Relaxed structures from a DFT study of N on O's site in amorphous In-Ga-Zn oxide (In:Ga:Zn = 2:1:2)

They can include metastable forms and reference structures, such as a clean host or a free molecule. Learned potentials proposed many of the starting structures, and made any amorphous part.

A periodic cell (Ga14In28NO90Zn28, charge +1), relaxed in r2SCAN:
161
Lattice="12.712 0 0 0 12.712 0 0 0 12.712" pbc="T T T"
O 2.343 2.588 0.044
Ga 1.71 4.333 0.002
In 6.411 3.529 0.054
In 8.884 5.736 0.346
O 7.979 7.598 0.345
In 0.568 11.912 0.337
O 7.685 1.926 0.568
N 9.928 3.779 0.598
O 10.162 0.397 0.66
O 0.355 5.579 0.679
Zn 3.622 6.351 0.786
Zn 11.795 3.914 0.863
In 1.299 8.843 0.924
O 7.379 11.785 0.918
O 5.085 2.137 1.09
O 9.778 9.863 1.053
Zn 6.173 8.309 1.18
O 5.381 6.532 1.402
Zn 3.782 11.17 1.408
O 2.724 4.778 1.622
O 10.466 6.659 1.61
Zn 6.381 0.62 1.7
O 0.062 0.672 1.687
Ga 10.681 8.47 1.728
O 7.313 4.56 1.771
O 1.859 10.822 1.785
O 4.549 9.476 1.982
Zn 3.722 3.161 2.084
Zn 8.289 10.525 2.143
In 8.711 2.985 2.295
O 1.826 7.451 2.49
O 12.286 9.132 2.513
In 10.994 0.13 2.586
O 12.627 3.502 2.578
Ga 0.938 1.952 2.736
O 4.946 12.145 2.697
In 1.087 5.356 2.825
Ga 6.068 5.602 2.816
O 7.001 9.275 2.803
O 2.699 1.736 2.854
O 9.509 11.577 3.246
O 7.242 1.665 3.29
O 5.066 4.03 3.398
In 3.545 8.346 3.415
Ga 5.71 10.556 3.442
O 9.691 4.392 3.637
Zn 10.491 6.253 3.564
O 9.878 8.467 3.639
O 9.965 1.598 3.668
Zn 1.406 10.785 3.651
Ga 0.342 8.061 3.816
Zn 3.669 0.404 3.907
O 12.406 6.373 3.977
O 7.255 6.337 4.123
O 4.618 6.706 4.051
Zn 8.014 8.228 4.109
O 12.255 11.636 4.099
Ga 5.935 2.597 4.251
In 8.376 0.235 4.537
O 0.215 1.726 4.481
O 2.057 4.498 4.463
In 10.703 10.207 4.503
In 11.109 3.115 4.589
O 1.777 9.031 4.555
O 4.569 9.733 4.645
O 6.923 11.419 4.619
Zn 3.815 5.016 4.676
O 2.251 12.113 4.81
O 4.823 1.423 5.067
Ga 0.612 0.084 5.21
In 8.351 4.935 5.352
O 6.826 3.497 5.56
O 12.058 8.728 5.559
Zn 1.417 3.305 5.677
O 10.106 6.169 5.699
In 5.836 7.077 5.775
O 9.571 11.356 5.867
O 7.347 8.649 5.971
O 9.548 3.385 6.273
O 12.23 3.645 6.268
O 4.553 5.342 6.425
Zn 1.168 8.684 6.434
O 7.696 0.634 6.532
Ga 10.991 7.556 6.513
In 7.497 10.75 6.531
Zn 5.711 0.633 6.582
In 4.037 10.097 6.558
O 12.623 0.002 6.889
O 7.322 5.891 7.047
Zn 10.614 12.361 7.047
O 1.735 2.177 7.144
O 4.636 8.156 7.106
In 5.831 3.954 7.333
O 2.126 10.134 7.309
O 5.476 11.445 7.256
In 10.697 4.693 7.441
O 9.774 8.601 7.383
Zn 8.637 2.097 7.461
Zn 8.065 7.646 7.578
O 1.689 7.324 7.661
O 4.867 2.046 7.9
In 12.444 2.116 7.856
In 3.711 6.507 8.027
O 11.567 6.585 8.004
O 10.419 1.308 8.13
Ga 3.078 1.636 8.247
In 0.999 11.632 8.402
O 8.275 10.615 8.469
O 2.9 12.549 8.529
O 7.363 3.072 8.648
O 11.095 11.251 8.599
O 2.549 4.895 8.747
In 0.671 5.761 8.733
Ga 9.953 9.825 8.74
O 12.145 3.93 8.988
Zn 2.262 8.974 9.041
O 5.397 5.125 9.115
Zn 4.635 11.725 9.09
O 9.595 4.995 9.189
O 0.591 9.883 9.484
O 0.127 0.824 9.582
Zn 6.148 1.852 9.562
In 7.538 5.131 9.573
O 8.08 7.319 9.558
Zn 10.208 6.939 9.715
O 3.458 7.601 9.823
Zn 7.667 11.838 9.791
In 10.924 0.104 9.938
O 6.02 0.003 10.013
O 2.854 2.278 9.985
O 3.721 10.246 9.964
In 3.885 4.121 10.185
O 10.566 8.892 10.225
Zn 10.966 4.21 10.593
O 0.413 6.631 10.625
O 9.075 0.364 10.824
Ga 12.225 9.648 11.003
In 1.104 1.947 11.075
O 5.257 2.732 11.129
Zn 2.219 6.875 11.089
In 7.755 8.472 11.245
Zn 4.257 8.737 11.175
O 8.029 10.527 11.217
Zn 2.775 11.225 11.242
O 10.516 5.99 11.483
O 7.438 4.916 11.629
O 11.535 11.4 11.585
O 3.043 5.209 11.742
O 1.942 0.162 11.81
O 0.045 3.561 11.811
O 9.883 3.131 11.928
O 5.872 9.127 12.034
O 1.196 10.211 12.006
In 3.944 1.315 12.188
Ga 12.079 6.612 12.182
Ga 9.134 1.496 12.308
Zn 6.195 11.081 12.262
In 9.498 11.347 12.416
O 4.393 11.943 12.413
O 2.913 7.939 12.585
O 12.119 8.416 12.582

A periodic cell (Ga14In28NO90Zn28, charge +1), relaxed in HSE06:
161
Lattice="12.712 0 0 0 12.712 0 0 0 12.712" pbc="T T T"
O 2.352 2.602 0.024
Ga 1.711 4.34 -0.001
In 6.426 3.503 0.052
In 8.891 5.727 0.34
O 7.953 7.562 0.318
In 0.59 11.917 0.336
O 7.702 1.92 0.57
N 9.923 3.771 0.592
O 10.157 0.355 0.668
O 0.358 5.593 0.656
Zn 11.796 3.932 0.849
Zn 3.618 6.362 0.786
In 1.297 8.842 0.901
O 7.358 11.797 0.925
O 5.093 2.154 1.106
O 9.756 9.837 1.051
Zn 6.165 8.309 1.187
O 5.365 6.542 1.44
Zn 3.777 11.164 1.424
O 2.721 4.784 1.614
O 0.049 0.638 1.699
Zn 6.374 0.622 1.722
O 10.395 6.664 1.665
O 7.304 4.546 1.767
Ga 10.607 8.465 1.828
O 1.846 10.811 1.781
O 4.538 9.471 1.996
Zn 3.719 3.174 2.108
Zn 8.279 10.551 2.136
In 8.707 2.989 2.286
O 12.668 3.51 2.53
O 1.833 7.459 2.472
O 12.269 9.102 2.479
In 10.98 0.119 2.59
Ga 0.921 1.947 2.718
O 4.935 12.14 2.713
O 2.68 1.742 2.841
In 1.098 5.352 2.818
Ga 6.073 5.59 2.818
O 6.994 9.29 2.801
O 7.248 1.678 3.299
O 9.502 11.579 3.262
O 5.067 4.038 3.417
In 3.538 8.345 3.42
Ga 5.698 10.553 3.451
Zn 10.51 6.178 3.575
Zn 1.396 10.787 3.648
O 9.953 1.574 3.673
O 9.675 4.343 3.663
O 9.852 8.522 3.674
Ga 0.338 8.061 3.785
Zn 3.656 0.421 3.91
O 12.42 6.371 3.954
O 7.247 6.33 4.126
O 4.603 6.726 4.088
Zn 7.986 8.236 4.116
O 12.231 11.631 4.104
Ga 5.944 2.607 4.264
In 8.359 0.228 4.535
O 0.179 1.729 4.46
O 2.056 4.51 4.464
O 1.759 9.025 4.534
In 10.69 10.226 4.539
In 11.045 3.066 4.644
O 4.539 9.748 4.643
O 6.92 11.413 4.63
Zn 3.811 5.03 4.699
O 2.215 12.14 4.783
O 4.833 1.425 5.06
Ga 0.584 0.093 5.196
In 8.34 4.941 5.366
Zn 1.371 3.301 5.645
O 6.82 3.513 5.574
O 12.048 8.724 5.552
O 10.103 6.158 5.673
In 5.839 7.058 5.784
O 9.563 11.357 5.885
O 7.328 8.651 5.981
O 9.532 3.402 6.302
O 12.199 3.616 6.27
Zn 1.171 8.693 6.417
O 7.703 0.646 6.517
O 4.559 5.339 6.45
Ga 10.985 7.542 6.492
In 7.497 10.742 6.532
Zn 5.718 0.631 6.575
In 4.077 10.067 6.569
O 12.633 12.705 6.889
O 7.319 5.9 7.042
O 1.721 2.188 7.131
O 4.661 8.142 7.116
Zn 10.616 12.361 7.061
O 5.484 11.435 7.247
In 5.837 3.958 7.349
O 2.16 10.137 7.286
O 9.775 8.566 7.394
Zn 8.634 2.094 7.479
In 10.694 4.69 7.456
O 1.699 7.331 7.644
Zn 8.045 7.653 7.598
O 4.869 2.055 7.893
In 12.45 2.119 7.87
In 3.708 6.517 8.025
O 11.586 6.559 7.957
O 10.434 1.311 8.135
Ga 3.075 1.663 8.225
In 1.051 11.648 8.365
O 8.263 10.582 8.464
O 2.916 12.577 8.52
O 11.067 11.246 8.603
O 7.361 3.075 8.664
In 0.681 5.762 8.699
Ga 9.948 9.811 8.73
O 2.56 4.924 8.757
O 12.141 3.935 8.974
Zn 2.279 8.993 9.024
O 5.413 5.106 9.135
Zn 4.651 11.739 9.08
O 9.593 5.016 9.193
O 0.622 9.936 9.47
O 0.132 0.838 9.585
Zn 6.126 1.854 9.573
In 7.542 5.12 9.594
O 8.063 7.317 9.582
Zn 10.197 6.944 9.729
O 3.471 7.622 9.805
Zn 7.7 11.822 9.803
In 10.952 0.091 9.934
O 2.834 2.319 9.945
O 3.728 10.271 9.964
O 6.054 12.706 9.996
In 3.886 4.123 10.187
O 10.604 8.886 10.195
Zn 10.975 4.209 10.602
O 0.447 6.599 10.585
O 9.118 0.35 10.83
Ga 12.258 9.66 10.979
In 1.124 1.962 11.06
O 5.234 2.719 11.148
Zn 2.251 6.859 11.065
Zn 4.248 8.758 11.174
O 8.065 10.511 11.228
Zn 2.783 11.253 11.242
In 7.73 8.474 11.253
O 10.539 5.989 11.493
O 7.45 4.882 11.635
O 11.556 11.396 11.581
O 3.055 5.202 11.741
O 1.941 0.191 11.816
O 0.056 3.554 11.802
O 9.893 3.112 11.961
O 5.871 9.145 12.034
O 1.222 10.239 12.003
Ga 12.122 6.622 12.129
In 3.94 1.327 12.239
Ga 9.147 1.469 12.318
Zn 6.193 11.094 12.273
In 9.547 11.309 12.403
O 4.384 11.967 12.431
O 12.192 8.415 12.503
O 2.909 7.94 12.567

A periodic cell (Ga14In28NO90Zn28, net moment 1 μB), relaxed in r2SCAN:
161
Lattice="12.712 0 0 0 12.712 0 0 0 12.712" pbc="T T T"
O 2.509 2.572 0.036
In 6.476 3.496 0.031
Ga 1.801 4.313 0.01
O 7.972 7.529 0.345
In 0.501 11.895 0.313
In 8.937 5.698 0.368
O 7.874 2.016 0.488
O 10.155 0.405 0.718
Zn 11.837 3.798 0.704
O 0.387 5.585 0.669
Zn 3.619 6.363 0.811
N 9.977 3.831 0.891
In 1.28 8.829 0.921
O 9.75 9.879 1.032
O 7.328 11.775 0.979
O 5.176 2.073 1.065
Zn 6.173 8.29 1.207
O 5.378 6.528 1.414
Zn 3.752 11.171 1.431
O 2.742 4.768 1.636
O 10.481 6.688 1.595
Ga 10.724 8.497 1.634
Zn 6.377 0.59 1.725
O 0.081 0.65 1.71
O 7.282 4.538 1.776
O 1.831 10.816 1.765
Zn 3.744 3.105 1.998
O 4.535 9.479 2.006
Zn 8.296 10.519 2.159
In 8.685 2.978 2.364
O 12.63 3.477 2.518
O 1.81 7.447 2.497
O 12.287 9.147 2.515
In 10.99 0.147 2.607
Ga 0.945 1.944 2.74
O 4.912 12.131 2.73
In 1.043 5.345 2.787
Ga 6.057 5.584 2.817
O 6.993 9.27 2.809
O 2.709 1.759 2.884
O 7.223 1.649 3.292
O 9.501 11.579 3.269
O 5.039 4.014 3.383
In 3.521 8.348 3.428
Ga 5.696 10.545 3.457
Zn 10.467 6.313 3.557
O 9.872 8.468 3.638
Zn 1.361 10.787 3.625
O 9.951 1.6 3.719
O 9.677 4.449 3.683
Ga 0.326 8.057 3.817
Zn 3.648 0.401 3.927
O 12.382 6.374 3.97
O 7.233 6.346 4.122
O 4.6 6.708 4.054
Zn 8.014 8.229 4.113
O 12.231 11.636 4.106
Ga 5.916 2.599 4.252
O 0.213 1.725 4.483
O 2.02 4.549 4.456
In 10.676 10.209 4.518
In 8.372 0.221 4.563
In 11.102 3.144 4.572
O 1.755 9.04 4.556
O 6.912 11.41 4.638
Zn 3.793 5.015 4.654
O 4.574 9.706 4.671
O 2.225 12.1 4.8
O 4.814 1.422 5.074
Ga 0.592 0.076 5.218
In 8.342 4.975 5.369
O 6.814 3.521 5.541
Zn 1.419 3.307 5.638
O 12.042 8.75 5.57
O 10.082 6.236 5.751
In 5.814 7.098 5.772
O 9.556 11.356 5.906
O 7.345 8.648 5.978
O 12.237 3.673 6.23
O 9.545 3.438 6.261
O 4.525 5.351 6.418
Zn 1.146 8.711 6.441
O 7.683 0.66 6.535
Zn 5.704 0.636 6.588
Ga 10.965 7.624 6.566
In 3.997 10.11 6.568
In 7.476 10.744 6.561
O 12.599 12.697 6.891
O 1.746 2.186 7.109
O 7.296 5.918 7.053
O 4.625 8.17 7.119
Zn 10.593 12.365 7.104
In 5.814 3.973 7.318
O 2.093 10.155 7.33
O 5.449 11.451 7.252
Zn 8.64 2.141 7.425
In 10.727 4.744 7.399
O 9.762 8.681 7.438
O 1.676 7.331 7.646
Zn 8.066 7.672 7.595
In 12.459 2.146 7.827
O 4.864 2.066 7.881
O 10.423 1.389 8.049
In 3.695 6.522 8.029
O 11.559 6.642 8.038
Ga 3.079 1.638 8.224
O 8.176 10.598 8.522
In 0.953 11.68 8.456
O 2.888 12.554 8.496
O 7.356 3.091 8.618
O 2.55 4.914 8.778
In 0.668 5.79 8.751
Ga 9.899 9.91 8.816
O 10.965 11.397 8.762
O 12.179 3.98 8.928
O 9.591 5.011 9.134
O 5.401 5.139 9.118
Zn 2.206 8.993 9.054
Zn 4.601 11.729 9.088
O 0.163 0.837 9.531
Zn 6.167 1.857 9.532
In 7.542 5.137 9.546
O 0.518 9.898 9.464
O 8.074 7.306 9.569
Zn 10.219 6.94 9.729
O 3.418 7.623 9.818
Zn 7.622 11.843 9.875
O 5.954 0.031 10.01
In 10.834 0.424 9.991
O 2.889 2.263 9.973
O 3.693 10.249 9.968
In 3.898 4.116 10.187
O 10.522 8.907 10.262
Zn 10.865 4.101 10.476
O 0.415 6.695 10.627
O 8.959 0.235 10.921
Ga 12.176 9.688 11.013
In 1.137 1.914 11.066
O 10.602 2.301 11.107
O 5.3 2.749 11.111
Zn 2.224 6.859 11.109
Zn 4.237 8.735 11.171
In 7.746 8.442 11.269
O 7.953 10.484 11.284
Zn 2.755 11.197 11.275
O 10.55 5.882 11.457
O 7.6 4.802 11.594
O 11.538 11.418 11.649
O 1.922 0.136 11.821
O 0.252 3.591 11.823
O 3.112 5.229 11.753
O 1.175 10.168 11.991
In 4.03 1.271 12.127
O 5.841 9.06 12.066
Ga 12.083 6.577 12.18
Ga 9.363 1.624 12.263
Zn 6.186 11.011 12.32
In 9.467 11.398 12.409
O 4.389 11.901 12.422
O 2.906 7.937 12.602
O 12.06 8.393 12.611

A periodic cell (Ga14In28NO90Zn28, net moment 1 μB), relaxed in HSE06:
161
Lattice="12.712 0 0 0 12.712 0 0 0 12.712" pbc="T T T"
O 2.494 2.583 0.018
In 6.492 3.476 0.03
Ga 1.794 4.321 0.002
O 7.947 7.507 0.323
In 0.529 11.887 0.306
In 8.946 5.71 0.358
O 7.905 2.028 0.48
O 0.4 5.604 0.638
O 10.143 0.337 0.707
Zn 11.84 3.807 0.676
Zn 3.624 6.367 0.799
N 9.974 3.867 0.916
In 1.275 8.82 0.895
O 9.736 9.862 1.045
O 7.265 11.8 1.009
O 5.175 2.102 1.091
Zn 6.164 8.299 1.216
Zn 3.742 11.164 1.449
O 5.361 6.548 1.462
O 2.749 4.776 1.619
O 0.062 0.603 1.719
O 10.416 6.702 1.658
Zn 6.324 0.589 1.78
O 7.26 4.521 1.777
Ga 10.628 8.5 1.793
O 1.816 10.799 1.762
Zn 3.739 3.131 2.045
O 4.527 9.478 2.023
Zn 8.277 10.572 2.136
In 8.675 2.982 2.352
O 12.705 3.482 2.423
O 1.82 7.456 2.481
O 12.276 9.12 2.489
In 10.966 0.124 2.595
Ga 0.928 1.93 2.703
In 1.06 5.34 2.767
Ga 6.06 5.574 2.824
O 6.993 9.294 2.807
O 4.882 12.124 2.761
O 2.69 1.755 2.867
O 7.222 1.667 3.307
O 9.487 11.581 3.294
O 5.038 4.028 3.417
In 3.516 8.347 3.433
Ga 5.684 10.543 3.466
Zn 10.499 6.208 3.569
Zn 1.342 10.788 3.621
O 9.932 1.57 3.712
O 9.657 4.388 3.721
O 9.854 8.529 3.668
Ga 0.33 8.053 3.787
Zn 3.627 0.421 3.944
O 12.406 6.369 3.944
O 7.228 6.341 4.126
O 4.586 6.732 4.099
Zn 7.99 8.24 4.112
O 12.201 11.633 4.11
Ga 5.922 2.615 4.275
O 2.023 4.551 4.444
O 0.171 1.736 4.451
O 1.741 9.036 4.536
In 8.349 0.214 4.56
In 10.664 10.232 4.563
In 11.012 3.072 4.658
Zn 3.785 5.038 4.688
O 4.549 9.716 4.673
O 6.902 11.408 4.654
O 2.18 12.127 4.773
O 4.822 1.428 5.074
Ga 0.556 0.091 5.197
In 8.33 4.984 5.386
Zn 1.365 3.294 5.586
O 6.81 3.536 5.567
O 12.034 8.747 5.564
O 10.09 6.218 5.721
In 5.823 7.084 5.785
O 9.546 11.357 5.93
O 7.335 8.651 5.983
O 12.204 3.645 6.231
O 9.523 3.452 6.3
O 4.537 5.352 6.448
Zn 1.152 8.724 6.425
O 7.69 0.673 6.522
Ga 10.965 7.607 6.542
Zn 5.71 0.632 6.584
In 4.037 10.079 6.581
In 7.476 10.733 6.562
O 12.606 12.696 6.885
O 1.739 2.202 7.086
O 7.299 5.93 7.051
O 4.658 8.161 7.135
Zn 10.601 12.368 7.117
O 5.459 11.441 7.245
In 5.822 3.978 7.343
O 2.128 10.161 7.308
Zn 8.628 2.138 7.45
In 10.723 4.742 7.416
O 9.771 8.65 7.439
O 1.688 7.332 7.62
Zn 8.052 7.686 7.616
In 12.476 2.154 7.836
O 4.868 2.075 7.878
O 10.44 1.402 8.044
In 3.692 6.537 8.026
O 11.573 6.619 7.998
Ga 3.076 1.667 8.2
In 0.997 11.699 8.426
O 8.172 10.55 8.515
O 2.901 12.584 8.486
O 7.353 3.091 8.643
In 0.682 5.789 8.712
O 2.566 4.944 8.783
Ga 9.91 9.896 8.802
O 10.936 11.405 8.771
O 12.182 3.985 8.909
Zn 2.228 9.018 9.039
O 9.594 5.023 9.146
O 5.423 5.119 9.142
Zn 4.615 11.746 9.077
O 0.549 9.943 9.444
O 0.172 0.846 9.522
Zn 6.142 1.857 9.55
In 7.552 5.127 9.573
O 8.062 7.301 9.591
Zn 10.22 6.945 9.739
O 3.43 7.644 9.799
O 2.868 2.308 9.93
Zn 7.648 11.804 9.878
O 5.996 0.013 9.987
In 10.852 0.441 9.97
O 3.706 10.276 9.966
In 3.902 4.118 10.187
O 10.565 8.905 10.231
Zn 10.886 4.091 10.482
O 0.449 6.668 10.577
O 9.004 0.182 10.911
In 1.157 1.929 11.046
Ga 12.229 9.678 10.995
O 10.586 2.284 11.115
O 5.276 2.731 11.138
Zn 2.253 6.843 11.081
Zn 4.219 8.757 11.176
In 7.705 8.435 11.272
O 7.98 10.462 11.307
Zn 2.776 11.233 11.274
O 10.572 5.886 11.467
O 7.598 4.795 11.608
O 11.588 11.394 11.649
O 3.12 5.218 11.746
O 1.916 0.165 11.821
O 0.254 3.593 11.793
O 1.228 10.187 11.983
Ga 12.127 6.593 12.125
O 5.833 9.081 12.067
In 4.018 1.29 12.197
Ga 9.357 1.552 12.251
Zn 6.186 11.028 12.333
In 9.559 11.321 12.356
O 4.378 11.934 12.445
O 12.141 8.395 12.529
O 2.905 7.931 12.583

A periodic cell (Ga14In28NO90Zn28, charge -1), relaxed in r2SCAN:
161
Lattice="12.712 0 0 0 12.712 0 0 0 12.712" pbc="T T T"
In 6.524 3.414 0.022
Ga 1.784 4.298 0.044
O 2.48 2.557 0.09
In 0.476 11.903 0.319
In 8.972 5.599 0.363
O 8.003 7.457 0.359
O 7.844 1.886 0.491
O 10.232 0.499 0.725
O 0.383 5.591 0.719
N 9.936 3.651 0.761
Zn 11.792 3.903 0.837
Zn 3.624 6.349 0.825
In 1.291 8.837 0.929
O 9.759 9.902 0.961
O 7.358 11.732 0.984
O 5.163 2.065 1.07
Zn 6.202 8.265 1.213
Zn 3.767 11.181 1.44
O 5.369 6.532 1.456
O 10.491 6.684 1.584
Ga 10.723 8.504 1.569
Zn 6.495 0.637 1.654
O 2.742 4.767 1.667
O 0.133 0.644 1.759
O 7.294 4.527 1.772
O 1.842 10.819 1.771
Zn 3.762 3.105 2.004
O 4.542 9.484 2.012
Zn 8.336 10.463 2.157
In 8.732 3.019 2.392
O 1.813 7.46 2.511
O 12.269 9.152 2.513
In 11.015 0.168 2.621
O 12.64 3.495 2.61
O 4.944 12.141 2.719
Ga 0.969 1.956 2.776
In 1.069 5.359 2.839
Ga 6.085 5.564 2.82
O 7.002 9.254 2.812
O 2.733 1.798 2.953
O 9.524 11.579 3.247
O 7.265 1.666 3.309
O 5.06 4.011 3.401
In 3.535 8.353 3.437
Ga 5.711 10.552 3.443
Zn 10.466 6.333 3.55
O 9.862 8.468 3.633
Zn 1.384 10.797 3.629
O 9.685 4.471 3.728
O 9.986 1.594 3.773
Ga 0.322 8.075 3.818
Zn 3.689 0.397 3.923
O 12.381 6.392 3.983
O 7.234 6.334 4.14
O 4.593 6.717 4.088
Zn 8.014 8.22 4.132
O 12.256 11.634 4.12
Ga 5.944 2.591 4.264
O 0.253 1.722 4.524
O 2.029 4.584 4.524
In 10.692 10.205 4.498
In 8.391 0.215 4.564
In 11.126 3.159 4.591
O 1.759 9.047 4.566
O 6.939 11.396 4.628
Zn 3.818 5.007 4.67
O 4.585 9.721 4.671
O 2.264 12.093 4.811
O 4.842 1.417 5.089
Ga 0.627 0.065 5.237
In 8.351 4.977 5.404
O 6.82 3.522 5.566
O 12.048 8.752 5.578
Zn 1.433 3.289 5.657
O 10.091 6.237 5.774
In 5.82 7.091 5.792
O 9.568 11.345 5.892
O 7.348 8.639 5.992
O 9.552 3.44 6.289
O 12.252 3.674 6.251
O 4.541 5.341 6.44
O 7.687 0.642 6.543
Zn 1.152 8.705 6.452
Zn 5.708 0.633 6.618
Ga 10.978 7.621 6.579
In 3.985 10.113 6.561
In 7.479 10.742 6.558
O 12.621 12.676 6.899
O 1.753 2.175 7.138
O 7.302 5.923 7.082
O 4.619 8.173 7.124
Zn 10.617 12.342 7.093
In 5.809 3.947 7.343
O 5.443 11.442 7.25
Zn 8.653 2.123 7.437
In 10.742 4.74 7.421
O 2.09 10.149 7.35
O 9.773 8.669 7.45
Zn 8.072 7.68 7.625
O 1.69 7.33 7.663
In 12.459 2.128 7.845
O 4.851 2.051 7.912
O 10.435 1.364 8.015
In 3.712 6.517 8.046
O 11.579 6.641 8.052
Ga 3.068 1.622 8.273
O 8.173 10.557 8.511
In 0.929 11.667 8.492
O 2.877 12.536 8.534
O 7.357 3.072 8.626
O 10.995 11.369 8.747
O 2.567 4.912 8.797
In 0.684 5.784 8.762
Ga 9.904 9.903 8.823
O 12.21 3.977 8.935
O 5.403 5.126 9.135
Zn 2.212 8.986 9.076
Zn 4.594 11.705 9.096
O 9.607 5.005 9.152
O 0.155 0.814 9.54
O 0.517 9.876 9.495
Zn 6.195 1.823 9.558
In 7.553 5.129 9.551
O 8.085 7.299 9.595
Zn 10.221 6.927 9.741
O 3.435 7.612 9.836
Zn 7.647 11.831 9.857
In 10.792 0.405 9.999
O 2.852 2.264 10.013
O 3.689 10.232 9.995
O 5.952 12.708 9.997
In 3.903 4.101 10.21
O 10.515 8.895 10.274
Zn 10.92 4.087 10.503
O 0.437 6.669 10.65
O 8.937 0.2 10.845
O 10.657 2.261 11.01
Ga 12.148 9.707 11.038
In 1.076 1.919 11.093
O 5.287 2.715 11.113
Zn 2.245 6.843 11.124
Zn 4.26 8.722 11.189
In 7.812 8.441 11.317
O 7.932 10.478 11.296
Zn 2.747 11.196 11.291
O 10.573 5.869 11.464
O 7.577 4.776 11.589
O 11.524 11.423 11.681
O 1.909 0.141 11.831
O 3.108 5.205 11.783
O 0.228 3.602 11.88
O 1.169 10.172 12.01
In 3.997 1.267 12.142
O 5.862 9.025 12.091
Ga 12.098 6.566 12.194
Zn 6.189 10.996 12.303
In 9.368 11.563 12.444
O 4.391 11.893 12.42
Ga 9.589 2.014 12.497
O 2.912 7.927 12.617
O 12.064 8.385 12.619

A periodic cell (Ga14In28NO90Zn28, charge -1), relaxed in HSE06:
161
Lattice="12.712 0 0 0 12.712 0 0 0 12.712" pbc="T T T"
In 6.535 3.402 0.022
Ga 1.784 4.284 0.038
O 2.495 2.55 0.056
O 7.978 7.427 0.337
In 0.483 11.895 0.32
In 8.982 5.599 0.352
O 7.848 1.888 0.493
O 10.226 0.494 0.722
O 0.385 5.583 0.697
N 9.93 3.657 0.771
Zn 11.794 3.899 0.829
Zn 3.612 6.345 0.835
In 1.303 8.828 0.924
O 9.772 9.904 0.965
O 7.369 11.736 0.98
O 5.175 2.083 1.09
Zn 6.184 8.261 1.228
O 5.345 6.537 1.505
Ga 10.758 8.503 1.519
Zn 3.771 11.172 1.456
O 10.458 6.701 1.589
Zn 6.514 0.642 1.668
O 2.731 4.754 1.656
O 0.117 0.606 1.775
O 7.284 4.517 1.769
O 1.837 10.807 1.758
Zn 3.764 3.115 2.039
O 4.53 9.473 2.032
Zn 8.343 10.461 2.152
In 8.729 3.036 2.393
O 1.825 7.455 2.5
O 12.276 9.137 2.497
In 10.991 0.165 2.615
O 12.667 3.49 2.575
O 4.948 12.132 2.728
Ga 0.952 1.939 2.765
In 1.07 5.348 2.828
Ga 6.094 5.549 2.825
O 6.998 9.267 2.816
O 2.715 1.781 2.922
O 7.278 1.682 3.32
O 9.514 11.586 3.26
O 5.063 4.019 3.426
Zn 10.464 6.342 3.546
In 3.528 8.353 3.453
Ga 5.707 10.55 3.46
Zn 1.359 10.793 3.616
O 9.674 4.463 3.742
O 9.852 8.476 3.679
O 9.98 1.588 3.772
Ga 0.319 8.068 3.804
Zn 3.68 0.403 3.921
O 12.387 6.387 3.956
O 7.223 6.327 4.146
O 4.572 6.741 4.141
Zn 8 8.225 4.14
O 12.226 11.624 4.12
Ga 5.956 2.598 4.279
O 0.226 1.723 4.511
O 2.034 4.57 4.504
O 1.745 9.04 4.547
In 10.676 10.203 4.505
In 8.384 0.209 4.565
In 11.078 3.143 4.621
O 6.939 11.393 4.646
Zn 3.811 5.026 4.697
O 4.561 9.74 4.675
O 2.226 12.113 4.772
O 4.854 1.412 5.077
Ga 0.596 0.065 5.216
In 8.347 4.986 5.414
Zn 1.391 3.283 5.626
O 6.815 3.538 5.58
O 12.047 8.744 5.578
O 10.093 6.226 5.779
In 5.825 7.074 5.81
O 9.569 11.337 5.9
O 7.331 8.641 6.003
O 12.226 3.66 6.245
O 9.544 3.458 6.301
Zn 1.158 8.721 6.442
O 7.698 0.656 6.526
O 4.538 5.335 6.472
Zn 5.718 0.624 6.605
Ga 10.974 7.618 6.57
In 4.026 10.082 6.581
In 7.49 10.73 6.557
O 12.632 12.671 6.894
O 1.741 2.195 7.131
O 7.297 5.932 7.076
O 4.641 8.158 7.141
Zn 10.628 12.336 7.1
O 5.454 11.432 7.249
O 2.124 10.155 7.336
Zn 8.653 2.13 7.44
In 5.818 3.953 7.358
In 10.74 4.751 7.419
O 9.777 8.645 7.47
Zn 8.058 7.688 7.642
O 1.693 7.334 7.651
O 4.856 2.058 7.899
In 12.464 2.141 7.85
O 10.451 1.373 8.005
In 3.7 6.526 8.047
O 11.591 6.633 8.032
Ga 3.069 1.645 8.247
O 8.175 10.531 8.501
In 0.964 11.694 8.467
O 2.885 12.563 8.525
O 7.356 3.075 8.635
O 2.568 4.95 8.828
In 0.685 5.798 8.751
Ga 9.911 9.9 8.822
O 10.974 11.38 8.76
O 12.206 3.993 8.917
O 9.601 5.024 9.141
Zn 2.223 9.009 9.065
Zn 4.6 11.72 9.09
O 5.419 5.105 9.156
O 0.152 0.83 9.537
O 0.547 9.937 9.49
Zn 6.176 1.828 9.566
In 7.558 5.119 9.569
O 8.075 7.295 9.617
Zn 10.223 6.938 9.741
O 3.439 7.631 9.823
Zn 7.659 11.803 9.857
In 10.791 0.426 9.985
O 2.841 2.3 9.97
O 3.693 10.255 10.002
O 5.977 12.7 9.979
In 3.906 4.099 10.214
O 10.566 8.9 10.253
Zn 10.91 4.086 10.484
O 0.46 6.672 10.633
O 8.963 0.155 10.834
O 10.606 2.269 10.998
Ga 12.169 9.733 11.022
In 1.112 1.915 11.077
O 5.273 2.702 11.133
Zn 2.276 6.819 11.105
Zn 4.244 8.737 11.193
In 7.765 8.427 11.323
O 7.942 10.451 11.303
Zn 2.741 11.207 11.297
O 10.589 5.868 11.46
O 7.582 4.758 11.595
O 11.541 11.418 11.705
O 1.896 0.142 11.836
O 3.115 5.189 11.786
O 0.237 3.568 11.88
O 1.171 10.162 12.013
O 5.848 9.032 12.102
In 4.015 1.269 12.197
Ga 12.124 6.562 12.165
Zn 6.198 10.999 12.313
In 9.386 11.549 12.434
O 4.39 11.911 12.435
Ga 9.592 2.019 12.513
O 2.908 7.917 12.608
O 12.078 8.371 12.618
